Relaxed structures from a DFT study of Co at the coincidence interface of Cu(111) with C-terminated 3C-SiC(-1-1-1)

They can include metastable forms and reference structures, such as a clean host or a free molecule. Learned potentials proposed many of the starting structures, and made any amorphous part.

A periodic cell (C36CoCu90Si36, net moment 1.8 μB), relaxed in r2SCAN with the first 31 atoms held:
163
Lattice="8.8487 2.1895 0 -6.3205 6.5684 0 0 0 24.6943" pbc="T T T"
C 0.001 0.001 20.831
C 5.888 1.471 20.833
C -2.095 2.19 20.832
C 0.859 2.926 20.833
C 3.794 3.65 20.831
C -1.263 5.11 20.837
C 1.683 5.849 20.832
C 4.634 6.554 20.833
C -3.376 7.291 20.832
Si -0.4 1.711 21.481
Si 2.542 2.426 21.503
Si 5.48 3.178 21.503
Si -2.523 3.886 21.495
Si 0.427 4.63 21.495
Si 3.36 5.346 21.503
Si -4.638 6.063 21.481
Si -1.692 6.813 21.495
Si 1.25 7.556 21.481
Cu 0.001 0.001 23.526
Cu -1.202 2.199 23.702
Cu 1.297 2.203 23.661
Cu 3.759 2.185 23.695
Cu 6.296 2.212 23.661
Cu 2.542 4.413 23.695
Cu 5.08 4.353 23.695
Cu -3.814 6.512 23.702
Cu 3.789 6.536 23.661
Cu 1.228 6.618 23.702
Cu -2.509 4.327 23.794
Cu 0.038 4.422 23.794
Cu -1.317 6.581 23.794
Cu 0.032 1.44 1.051
Cu 2.554 1.436 1.093
Cu 5.074 1.47 1.114
Cu -1.236 3.635 1.122
Cu 1.296 3.626 1.11
Cu 3.808 3.638 1.111
Cu 6.341 3.653 1.092
Cu -5.055 5.815 1.054
Cu -2.521 5.817 1.123
Cu 0.012 5.841 1.123
Cu 2.528 5.824 1.092
Cu 5.052 5.819 1.114
Cu 1.277 8.036 1.054
Cu 1.297 0.698 3.135
Cu 7.621 2.9 3.136
Cu 2.553 7.278 3.135
Cu -2.5 2.899 3.167
Cu 0.039 2.884 3.156
Cu 2.568 2.885 3.167
Cu 5.093 2.91 3.169
Cu -3.772 5.083 3.161
Cu -1.231 5.085 3.174
Cu 1.294 5.079 3.166
Cu 3.81 5.083 3.168
Cu -2.49 7.277 3.169
Cu 0.036 7.288 3.159
Cu 1.316 2.143 5.219
Cu -1.22 2.152 5.219
Cu 3.85 2.155 5.23
Cu 6.372 2.162 5.219
Cu -2.485 4.347 5.223
Cu 0.046 4.332 5.225
Cu 2.57 4.334 5.232
Cu 5.095 4.352 5.23
Cu -6.272 6.532 5.206
Cu -3.742 6.535 5.218
Cu -1.207 6.535 5.225
Cu 1.314 6.531 5.216
Cu 3.831 6.534 5.219
Cu 0.055 1.409 7.273
Cu 2.602 1.413 7.286
Cu 5.133 1.414 7.292
Cu -1.212 3.599 7.291
Cu 1.326 3.582 7.292
Cu 3.853 3.599 7.3
Cu 6.369 3.607 7.289
Cu -4.992 5.798 7.27
Cu -2.454 5.8 7.283
Cu 0.074 5.776 7.284
Cu 2.592 5.781 7.283
Cu 5.113 5.803 7.289
Cu 1.331 7.978 7.269
Cu 1.334 0.687 9.335
Cu 0.05 2.846 9.348
Cu 7.643 2.855 9.333
Cu -3.705 5.09 9.338
Cu 0.106 7.211 9.339
Cu 2.618 7.239 9.335
Cu 2.619 2.844 9.382
Cu -2.482 2.876 9.362
Cu 5.127 2.862 9.381
Cu -1.177 5.047 9.356
Cu 1.356 5.009 9.353
Cu 3.874 5.058 9.36
Cu -2.419 7.257 9.364
Cu -6.263 6.515 11.348
Cu 6.389 2.017 11.375
Cu -1.289 2.102 11.39
Cu 1.262 2.182 11.404
Cu 0.059 4.272 11.445
Cu 2.678 4.303 11.446
Cu -2.427 4.385 11.432
Cu -1.123 6.448 11.435
Cu 1.443 6.408 11.372
Cu -3.703 6.613 11.371
Cu 3.977 6.566 11.379
Cu 5.156 4.316 11.486
Co 3.885 2.105 11.568
C 3.785 3.658 13.236
C -1.27 5.122 13.235
C -0.011 0.018 13.327
C 2.954 0.766 13.273
C 5.876 1.466 13.275
C 0.814 2.941 13.274
C -4.209 4.403 13.293
C 6.714 4.395 13.276
C 1.682 5.843 13.296
Si -0.441 1.715 13.881
Si 2.504 2.456 13.875
Si 5.467 3.169 13.883
Si -2.533 3.905 13.894
Si 0.413 4.641 13.895
Si 3.37 5.369 13.872
Si -4.64 6.11 13.871
Si -1.7 6.822 13.891
Si 1.256 7.554 13.87
C -0.434 1.718 15.791
C 2.52 2.449 15.782
C 5.468 3.172 15.786
C -2.529 3.907 15.793
C 0.412 4.633 15.793
C 3.371 5.36 15.781
C -4.634 6.098 15.786
C -1.69 6.817 15.791
C 1.254 7.549 15.786
Si 1.256 1.228 16.407
Si 4.205 1.955 16.409
Si 7.157 2.684 16.409
Si -0.847 3.416 16.421
Si 2.103 4.15 16.411
Si 5.053 4.875 16.412
Si -2.956 5.606 16.418
Si -0.005 6.336 16.418
Si 2.946 7.067 16.401
C 1.261 1.224 18.306
C 4.206 1.951 18.307
C 7.159 2.682 18.307
C -0.841 3.414 18.315
C 2.106 4.147 18.308
C 5.057 4.869 18.309
C -2.953 5.598 18.313
C -0.006 6.334 18.313
C 2.948 7.061 18.303
Si -0.002 0.006 18.926
Si 2.944 0.73 18.936
Si 5.893 1.47 18.936
Si -2.103 2.195 18.936
Si 0.847 2.926 18.936
Si 3.79 3.655 18.935
Si -1.266 5.115 18.944
Si 1.681 5.85 18.935
Si 4.63 6.569 18.935

A periodic cell (C36CoCu90Si36, net moment 1.8 μB), relaxed in r2SCAN with the first 31 atoms held:
163
Lattice="8.8487 2.1895 0 -6.3205 6.5684 0 0 0 24.6943" pbc="T T T"
C 0.001 0.001 20.831
C 5.888 1.471 20.833
C -2.095 2.19 20.832
C 0.859 2.926 20.833
C 3.794 3.65 20.831
C -1.263 5.11 20.837
C 1.683 5.849 20.832
C 4.634 6.554 20.833
C -3.376 7.291 20.832
Si -0.4 1.711 21.481
Si 2.542 2.426 21.503
Si 5.48 3.178 21.503
Si -2.523 3.886 21.495
Si 0.427 4.63 21.495
Si 3.36 5.346 21.503
Si -4.638 6.063 21.481
Si -1.692 6.813 21.495
Si 1.25 7.556 21.481
Cu 0.001 0.001 23.526
Cu -1.202 2.199 23.702
Cu 1.297 2.203 23.661
Cu 3.759 2.185 23.695
Cu 6.296 2.212 23.661
Cu 2.542 4.413 23.695
Cu 5.08 4.353 23.695
Cu -3.814 6.512 23.702
Cu 3.789 6.536 23.661
Cu 1.228 6.618 23.702
Cu -2.509 4.327 23.794
Cu 0.038 4.422 23.794
Cu -1.317 6.581 23.794
Cu 0.041 1.462 1.053
Cu 2.563 1.456 1.092
Cu 5.083 1.491 1.112
Cu 1.306 3.646 1.111
Cu -1.227 3.656 1.123
Cu 3.817 3.659 1.111
Cu 6.351 3.675 1.093
Cu -5.046 5.836 1.056
Cu -2.512 5.837 1.123
Cu 2.537 5.845 1.092
Cu 5.062 5.839 1.115
Cu 0.021 5.861 1.121
Cu 1.287 8.057 1.052
Cu 1.315 0.739 3.137
Cu 7.64 2.939 3.136
Cu 2.571 7.317 3.136
Cu -2.483 2.939 3.169
Cu 0.057 2.924 3.159
Cu 2.586 2.925 3.166
Cu 5.111 2.949 3.167
Cu -3.754 5.122 3.161
Cu -1.213 5.124 3.174
Cu 1.312 5.119 3.166
Cu 3.828 5.123 3.17
Cu -2.472 7.316 3.167
Cu 0.055 7.328 3.157
Cu 0.075 0.023 5.207
Cu -1.194 2.211 5.22
Cu 1.342 2.203 5.222
Cu 3.877 2.211 5.228
Cu 6.4 2.22 5.218
Cu -2.459 4.405 5.226
Cu 0.072 4.392 5.228
Cu 2.597 4.391 5.231
Cu 5.123 4.409 5.23
Cu -3.716 6.592 5.215
Cu -1.181 6.592 5.223
Cu 1.339 6.589 5.217
Cu 3.858 6.592 5.219
Cu 0.09 1.489 7.277
Cu 2.635 1.488 7.283
Cu 5.168 1.49 7.289
Cu -1.177 3.678 7.295
Cu 1.355 3.664 7.294
Cu 3.888 3.674 7.295
Cu 6.408 3.684 7.29
Cu -4.956 5.873 7.269
Cu -2.419 5.877 7.284
Cu 0.107 5.857 7.29
Cu 2.627 5.857 7.281
Cu 5.147 5.876 7.288
Cu 1.368 8.056 7.272
Cu 1.376 0.772 9.334
Cu 7.69 2.951 9.339
Cu -3.656 5.18 9.338
Cu 0.153 7.316 9.345
Cu 2.67 7.328 9.331
Cu 2.644 2.939 9.36
Cu -2.436 2.974 9.366
Cu 0.087 2.953 9.363
Cu 5.175 2.958 9.365
Cu -1.124 5.15 9.367
Cu 1.399 5.107 9.359
Cu 3.917 5.143 9.357
Cu -2.377 7.351 9.358
Cu 6.438 2.136 11.399
Cu -1.222 2.207 11.4
Cu 1.303 2.259 11.385
Cu 2.72 4.402 11.449
Cu -2.345 4.499 11.421
Cu 1.492 6.523 11.368
Cu -6.213 6.585 11.351
Cu -1.073 6.605 11.448
Cu 4.046 6.643 11.374
Cu -3.648 6.721 11.378
Cu 3.906 2.254 11.48
Co 0.161 4.415 11.502
Cu 5.218 4.41 11.49
C 3.777 3.643 13.236
C -1.273 5.103 13.231
C 2.935 0.74 13.295
C 0.799 2.927 13.268
C 6.707 4.373 13.269
C 1.664 5.806 13.272
C 4.627 6.572 13.301
C -0.439 8.009 13.268
C 2.508 8.751 13.329
Si -0.449 1.695 13.88
Si 2.495 2.441 13.87
Si 5.459 3.145 13.871
Si -2.54 3.888 13.888
Si 0.399 4.617 13.914
Si 3.361 5.348 13.87
Si -4.652 6.085 13.881
Si -1.706 6.805 13.888
Si 1.249 7.525 13.872
C -0.441 1.704 15.79
C 2.512 2.437 15.779
C 5.462 3.156 15.778
C -2.536 3.892 15.79
C 0.404 4.619 15.803
C 3.36 5.346 15.78
C -4.643 6.082 15.793
C -1.696 6.805 15.789
C 1.25 7.53 15.786
Si 1.249 1.216 16.407
Si 4.197 1.942 16.406
Si 7.15 2.668 16.405
Si -0.856 3.401 16.423
Si 2.097 4.135 16.414
Si 5.047 4.861 16.406
Si -2.962 5.592 16.417
Si -0.013 6.324 16.422
Si 2.94 7.052 16.406
C 1.257 1.216 18.306
C 4.202 1.944 18.305
C 7.155 2.673 18.305
C -0.846 3.405 18.316
C 2.102 4.139 18.31
C 5.053 4.861 18.305
C -2.956 5.59 18.312
C -0.01 6.327 18.315
C 2.944 7.052 18.306
Si 5.889 1.463 18.935
Si 8.843 2.188 18.926
Si 0.843 2.919 18.937
Si 3.787 3.648 18.935
Si 6.742 4.377 18.936
Si -1.27 5.108 18.945
Si 1.677 5.843 18.936
Si 4.628 6.561 18.935
Si -3.38 7.292 18.935

A periodic cell (C36CoCu90Si36, net moment 1.7 μB), relaxed in r2SCAN with the first 31 atoms held:
163
Lattice="8.8487 2.1895 0 -6.3205 6.5684 0 0 0 24.6943" pbc="T T T"
C 0.001 0.001 20.831
C 5.888 1.471 20.833
C -2.095 2.19 20.832
C 0.859 2.926 20.833
C 3.794 3.65 20.831
C -1.263 5.11 20.837
C 1.683 5.849 20.832
C 4.634 6.554 20.833
C -3.376 7.291 20.832
Si -0.4 1.711 21.481
Si 2.542 2.426 21.503
Si 5.48 3.178 21.503
Si -2.523 3.886 21.495
Si 0.427 4.63 21.495
Si 3.36 5.346 21.503
Si -4.638 6.063 21.481
Si -1.692 6.813 21.495
Si 1.25 7.556 21.481
Cu 0.001 0.001 23.526
Cu -1.202 2.199 23.702
Cu 1.297 2.203 23.661
Cu 3.759 2.185 23.695
Cu 6.296 2.212 23.661
Cu 2.542 4.413 23.695
Cu 5.08 4.353 23.695
Cu -3.814 6.512 23.702
Cu 3.789 6.536 23.661
Cu 1.228 6.618 23.702
Cu -2.509 4.327 23.794
Cu 0.038 4.422 23.794
Cu -1.317 6.581 23.794
Cu 2.547 1.446 1.091
Cu 0.025 1.45 1.052
Cu 5.067 1.48 1.111
Cu -1.243 3.645 1.122
Cu 1.289 3.635 1.111
Cu 3.8 3.648 1.109
Cu 6.334 3.664 1.093
Cu -5.063 5.826 1.053
Cu -2.528 5.827 1.123
Cu 2.52 5.834 1.092
Cu 5.045 5.829 1.112
Cu 0.004 5.851 1.122
Cu 1.27 8.046 1.053
Cu 1.284 0.718 3.135
Cu 7.607 2.919 3.135
Cu 2.539 7.297 3.135
Cu -2.514 2.919 3.166
Cu 0.025 2.904 3.157
Cu 2.554 2.904 3.165
Cu 5.079 2.929 3.166
Cu -3.786 5.103 3.159
Cu -1.245 5.104 3.172
Cu 1.28 5.098 3.165
Cu 3.796 5.103 3.167
Cu -2.503 7.296 3.165
Cu 0.022 7.307 3.157
Cu -1.241 2.181 5.217
Cu 1.294 2.173 5.219
Cu 3.83 2.182 5.226
Cu 6.351 2.19 5.216
Cu -2.506 4.376 5.223
Cu 0.025 4.361 5.225
Cu 2.551 4.36 5.228
Cu 5.077 4.38 5.228
Cu -6.293 6.562 5.204
Cu -3.762 6.564 5.215
Cu -1.228 6.561 5.223
Cu 1.292 6.558 5.214
Cu 3.811 6.563 5.216
Cu 0.028 1.445 7.272
Cu 5.105 1.449 7.288
Cu 2.574 1.454 7.283
Cu -1.241 3.639 7.288
Cu 1.294 3.623 7.289
Cu 3.829 3.635 7.293
Cu 6.346 3.646 7.288
Cu -5.018 5.837 7.266
Cu -2.482 5.838 7.287
Cu 0.047 5.816 7.287
Cu 2.565 5.814 7.278
Cu 5.083 5.841 7.288
Cu 1.303 8.014 7.267
Cu 1.302 0.731 9.334
Cu 0.01 2.894 9.343
Cu 7.613 2.896 9.337
Cu -3.737 5.137 9.341
Cu 0.074 7.262 9.342
Co 2.591 7.279 9.325
Cu -2.515 2.924 9.361
Cu 2.574 2.898 9.364
Cu 5.101 2.909 9.366
Cu -1.212 5.097 9.357
Cu 1.321 5.059 9.358
Cu 3.838 5.096 9.357
Cu -2.453 7.308 9.362
Cu -1.33 2.142 11.387
Cu 6.356 2.062 11.388
Cu 1.217 2.235 11.391
Cu 0.005 4.331 11.443
Cu -2.467 4.433 11.436
Cu -6.284 6.546 11.352
Cu -1.163 6.519 11.443
Cu 1.406 6.468 11.38
Cu 3.946 6.605 11.38
Cu -3.73 6.673 11.381
Cu 3.821 2.191 11.489
Cu 5.106 4.346 11.485
Cu 2.618 4.369 11.467
C 3.79 3.654 13.236
C -1.264 5.114 13.233
C -0.003 0.009 13.332
C 2.955 0.751 13.283
C 0.823 2.932 13.279
C -4.202 4.394 13.287
C 6.721 4.384 13.279
C 1.691 5.83 13.29
C -0.423 8.017 13.283
Si -0.433 1.706 13.88
Si 2.515 2.447 13.872
Si 5.474 3.154 13.874
Si -2.528 3.896 13.891
Si 0.421 4.632 13.895
Si 3.381 5.363 13.874
Si -4.635 6.097 13.878
Si -1.691 6.816 13.891
Si 1.269 7.542 13.879
C -0.429 1.712 15.791
C 2.525 2.443 15.781
C 5.472 3.164 15.781
C -2.525 3.9 15.791
C 0.415 4.628 15.793
C 3.375 5.354 15.783
C -4.63 6.09 15.791
C -1.685 6.811 15.791
C 1.262 7.54 15.792
Si 1.26 1.223 16.407
Si 4.209 1.949 16.409
Si 7.161 2.678 16.407
Si -0.843 3.41 16.421
Si 2.106 4.143 16.41
Si 5.058 4.868 16.41
Si -2.951 5.599 16.419
Si -0.001 6.33 16.419
Si 2.952 7.06 16.407
C 1.264 1.22 18.306
C 4.209 1.948 18.307
C 7.162 2.678 18.307
C -0.839 3.41 18.315
C 2.108 4.143 18.308
C 5.06 4.865 18.308
C -2.95 5.594 18.314
C -0.004 6.331 18.314
C 2.951 7.057 18.306
Si 0 0.003 18.926
Si 5.895 1.467 18.936
Si -2.101 2.192 18.936
Si 0.849 2.923 18.936
Si 3.793 3.652 18.935
Si -1.264 5.111 18.944
Si 1.683 5.846 18.936
Si 4.633 6.565 18.936
Si -3.374 7.296 18.935

A periodic cell (C36CoCu90Si36, net moment 1.9 μB), relaxed in r2SCAN with the first 31 atoms held:
163
Lattice="8.8487 2.1895 0 -6.3205 6.5684 0 0 0 24.6943" pbc="T T T"
C 0.001 0.001 20.831
C 5.888 1.471 20.833
C -2.095 2.19 20.832
C 0.859 2.926 20.833
C 3.794 3.65 20.831
C -1.263 5.11 20.837
C 1.683 5.849 20.832
C 4.634 6.554 20.833
C -3.376 7.291 20.832
Si -0.4 1.711 21.481
Si 2.542 2.426 21.503
Si 5.48 3.178 21.503
Si -2.523 3.886 21.495
Si 0.427 4.63 21.495
Si 3.36 5.346 21.503
Si -4.638 6.063 21.481
Si -1.692 6.813 21.495
Si 1.25 7.556 21.481
Cu 0.001 0.001 23.526
Cu -1.202 2.199 23.702
Cu 1.297 2.203 23.661
Cu 3.759 2.185 23.695
Cu 6.296 2.212 23.661
Cu 2.542 4.413 23.695
Cu 5.08 4.353 23.695
Cu -3.814 6.512 23.702
Cu 3.789 6.536 23.661
Cu 1.228 6.618 23.702
Cu -2.509 4.327 23.794
Cu 0.038 4.422 23.794
Cu -1.317 6.581 23.794
Cu 0.016 1.455 1.053
Cu 2.538 1.451 1.091
Cu 5.058 1.485 1.112
Cu 1.281 3.64 1.112
Cu -1.251 3.65 1.122
Cu 3.792 3.654 1.11
Cu 6.326 3.669 1.093
Cu -5.072 5.831 1.051
Cu -2.537 5.832 1.122
Cu 2.512 5.839 1.091
Cu 5.037 5.834 1.112
Cu -0.004 5.855 1.121
Cu 1.261 8.05 1.053
Cu 1.266 0.727 3.134
Cu 7.591 2.928 3.136
Cu 2.523 7.306 3.134
Cu -2.53 2.929 3.166
Cu 0.01 2.913 3.156
Cu 2.539 2.914 3.166
Cu 5.063 2.938 3.166
Cu -3.804 5.113 3.158
Cu -1.262 5.114 3.172
Cu 1.265 5.108 3.165
Cu 3.781 5.113 3.166
Cu -2.52 7.306 3.167
Cu 0.006 7.315 3.157
Cu 0.003 0.006 5.205
Cu -1.264 2.195 5.215
Cu 1.273 2.187 5.215
Cu 3.807 2.196 5.23
Cu 6.328 2.202 5.217
Cu -2.533 4.392 5.221
Cu 0 4.377 5.222
Cu 2.528 4.376 5.228
Cu 5.053 4.393 5.227
Cu -3.789 6.578 5.216
Cu -1.254 6.575 5.223
Cu 1.268 6.573 5.216
Cu 3.785 6.576 5.217
Cu 0 1.465 7.268
Cu 2.54 1.473 7.285
Cu 5.075 1.467 7.289
Cu 1.265 3.644 7.284
Cu -1.278 3.66 7.285
Cu 3.799 3.656 7.296
Cu 6.319 3.662 7.285
Cu 0.011 5.832 7.287
Cu 2.531 5.836 7.284
Cu -5.052 5.852 7.27
Cu -2.52 5.86 7.285
Cu 5.048 5.857 7.287
Cu 1.273 8.031 7.27
Cu 1.266 0.755 9.338
Co -0.032 2.922 9.335
Cu 7.581 2.918 9.334
Cu -3.783 5.156 9.343
Cu 0.034 7.284 9.342
Cu 2.548 7.302 9.337
Cu -2.561 2.942 9.355
Cu 2.533 2.928 9.364
Cu 5.065 2.929 9.363
Cu -1.262 5.121 9.355
Cu 1.274 5.084 9.359
Cu 3.793 5.12 9.365
Cu -2.493 7.332 9.359
Cu 0.004 0.012 11.35
Cu 6.317 2.088 11.388
Cu -1.376 2.163 11.379
Cu 1.172 2.262 11.391
Cu -0.059 4.363 11.437
Cu -2.524 4.45 11.435
Cu 1.357 6.498 11.384
Cu -1.21 6.552 11.441
Cu 3.896 6.628 11.389
Cu -3.76 6.696 11.383
Cu 3.776 2.222 11.481
Cu 2.551 4.395 11.482
Cu 5.05 4.364 11.481
C 3.798 3.65 13.237
C -1.257 5.11 13.23
C 2.963 0.747 13.284
C 0.833 2.926 13.289
C -4.192 4.39 13.283
C 6.73 4.377 13.282
C 1.702 5.824 13.283
C -6.314 6.567 13.331
C -0.413 8.011 13.283
Si -0.426 1.698 13.879
Si 2.524 2.442 13.876
Si 5.482 3.149 13.874
Si -2.518 3.89 13.89
Si 0.428 4.628 13.893
Si 3.39 5.358 13.874
Si -4.627 6.092 13.879
Si -1.683 6.81 13.892
Si 1.279 7.535 13.879
C -0.423 1.707 15.791
C 2.532 2.44 15.783
C 5.478 3.159 15.781
C -2.519 3.897 15.79
C 0.421 4.625 15.792
C 3.381 5.351 15.781
C -4.624 6.086 15.791
C -1.68 6.808 15.791
C 1.268 7.535 15.791
Si 1.266 1.219 16.407
Si 4.215 1.945 16.41
Si 7.167 2.673 16.407
Si -0.838 3.406 16.419
Si 2.112 4.141 16.41
Si 5.064 4.864 16.409
Si -2.946 5.596 16.419
Si 0.005 6.327 16.42
Si 2.957 7.057 16.407
C 1.267 1.218 18.306
C 4.212 1.945 18.308
C 7.165 2.676 18.307
C -0.835 3.408 18.314
C 2.111 4.141 18.308
C 5.063 4.863 18.307
C -2.947 5.592 18.314
C 0 6.329 18.314
C 2.954 7.055 18.306
Si 0.003 0.001 18.926
Si 5.898 1.465 18.936
Si -2.098 2.19 18.936
Si 0.852 2.921 18.936
Si 3.795 3.65 18.935
Si -1.261 5.109 18.944
Si 1.686 5.845 18.936
Si 4.636 6.563 18.936
Si -3.371 7.294 18.936

A periodic cell (C36CoCu90Si36, net moment 1.8 μB), relaxed in r2SCAN with the first 31 atoms held:
163
Lattice="8.8487 2.1895 0 -6.3205 6.5684 0 0 0 24.6943" pbc="T T T"
C 0.001 0.001 20.831
C 5.888 1.471 20.833
C -2.095 2.19 20.832
C 0.859 2.926 20.833
C 3.794 3.65 20.831
C -1.263 5.11 20.837
C 1.683 5.849 20.832
C 4.634 6.554 20.833
C -3.376 7.291 20.832
Si -0.4 1.711 21.481
Si 2.542 2.426 21.503
Si 5.48 3.178 21.503
Si -2.523 3.886 21.495
Si 0.427 4.63 21.495
Si 3.36 5.346 21.503
Si -4.638 6.063 21.481
Si -1.692 6.813 21.495
Si 1.25 7.556 21.481
Cu 0.001 0.001 23.526
Cu -1.202 2.199 23.702
Cu 1.297 2.203 23.661
Cu 3.759 2.185 23.695
Cu 6.296 2.212 23.661
Cu 2.542 4.413 23.695
Cu 5.08 4.353 23.695
Cu -3.814 6.512 23.702
Cu 3.789 6.536 23.661
Cu 1.228 6.618 23.702
Cu -2.509 4.327 23.794
Cu 0.038 4.422 23.794
Cu -1.317 6.581 23.794
Cu 2.541 1.449 1.092
Cu 0.019 1.454 1.052
Cu 5.061 1.483 1.112
Cu -1.248 3.648 1.122
Cu 1.284 3.638 1.111
Cu 3.795 3.652 1.11
Cu 6.328 3.667 1.093
Cu -5.069 5.829 1.052
Cu -2.534 5.831 1.122
Cu 2.515 5.838 1.092
Cu 5.04 5.832 1.112
Cu -0.001 5.853 1.122
Cu 1.264 8.048 1.052
Cu 1.272 0.725 3.134
Cu 7.597 2.925 3.134
Cu 2.529 7.303 3.134
Cu -2.526 2.925 3.166
Cu 0.015 2.909 3.156
Cu 2.544 2.911 3.166
Cu 5.068 2.935 3.167
Cu -3.798 5.109 3.158
Cu -1.256 5.11 3.171
Cu 1.271 5.104 3.165
Cu 3.786 5.109 3.167
Cu -2.515 7.303 3.166
Cu 0.012 7.313 3.157
Cu -1.256 2.189 5.215
Cu 1.28 2.183 5.218
Cu 3.814 2.191 5.229
Cu 6.336 2.198 5.216
Cu -2.524 4.385 5.221
Cu 0.01 4.371 5.221
Cu 2.536 4.37 5.231
Cu 5.06 4.389 5.229
Cu -6.309 6.57 5.205
Cu -3.78 6.573 5.215
Cu -1.245 6.571 5.22
Cu 1.278 6.568 5.215
Cu 3.795 6.572 5.218
Cu 0.008 1.458 7.27
Cu 2.551 1.467 7.282
Cu 5.087 1.459 7.289
Cu -1.263 3.649 7.285
Cu 1.271 3.638 7.289
Cu 3.807 3.649 7.297
Cu 6.325 3.653 7.284
Cu -5.042 5.847 7.269
Cu 0.024 5.828 7.283
Cu 2.545 5.829 7.282
Cu -2.508 5.852 7.283
Cu 5.065 5.852 7.29
Cu 1.285 8.026 7.269
Cu 1.279 0.745 9.336
Cu -0.014 2.908 9.344
Cu 7.593 2.912 9.335
Cu -3.767 5.147 9.344
Co -1.244 5.112 9.346
Cu 0.048 7.278 9.343
Cu 2.561 7.295 9.335
Cu -2.542 2.934 9.358
Cu 2.547 2.917 9.364
Cu 5.077 2.923 9.364
Cu 1.29 5.076 9.356
Cu 3.809 5.111 9.364
Cu -2.482 7.324 9.357
Cu -6.304 6.57 11.35
Cu 6.332 2.084 11.388
Cu -1.361 2.16 11.381
Cu 1.191 2.251 11.389
Cu -0.031 4.347 11.44
Cu -2.509 4.447 11.44
Cu -1.188 6.544 11.442
Cu 1.37 6.483 11.379
Cu 3.911 6.62 11.387
Cu -3.743 6.69 11.38
Cu 3.792 2.214 11.483
Cu 2.578 4.387 11.48
Cu 5.071 4.357 11.484
C 3.796 3.652 13.238
C -1.26 5.111 13.235
C 0.003 0.003 13.33
C 2.96 0.749 13.284
C 0.829 2.931 13.281
C -4.194 4.392 13.284
C 6.727 4.379 13.282
C 1.7 5.827 13.285
C -0.417 8.012 13.281
Si -0.428 1.703 13.878
Si 2.519 2.444 13.874
Si 5.479 3.15 13.874
Si -2.521 3.891 13.893
Si 0.427 4.63 13.893
Si 3.388 5.361 13.875
Si -4.629 6.095 13.878
Si -1.688 6.813 13.893
Si 1.275 7.537 13.878
C -0.425 1.71 15.79
C 2.529 2.441 15.782
C 5.476 3.161 15.781
C -2.521 3.898 15.792
C 0.419 4.627 15.792
C 3.38 5.353 15.782
C -4.627 6.087 15.791
C -1.682 6.809 15.792
C 1.266 7.537 15.791
Si 1.264 1.221 16.407
Si 4.212 1.947 16.41
Si 7.165 2.675 16.407
Si -0.839 3.408 16.42
Si 2.11 4.142 16.41
Si 5.062 4.865 16.41
Si -2.948 5.597 16.419
Si 0.002 6.329 16.419
Si 2.955 7.058 16.407
C 1.266 1.219 18.306
C 4.211 1.946 18.308
C 7.164 2.677 18.306
C -0.837 3.409 18.314
C 2.11 4.142 18.308
C 5.062 4.864 18.308
C -2.948 5.593 18.314
C -0.001 6.33 18.314
C 2.953 7.056 18.306
Si 0.002 0.002 18.926
Si 5.897 1.466 18.936
Si -2.099 2.191 18.936
Si 0.851 2.922 18.936
Si 3.794 3.651 18.935
Si -1.262 5.11 18.944
Si 1.684 5.846 18.936
Si 4.635 6.564 18.936
Si -3.372 7.295 18.936
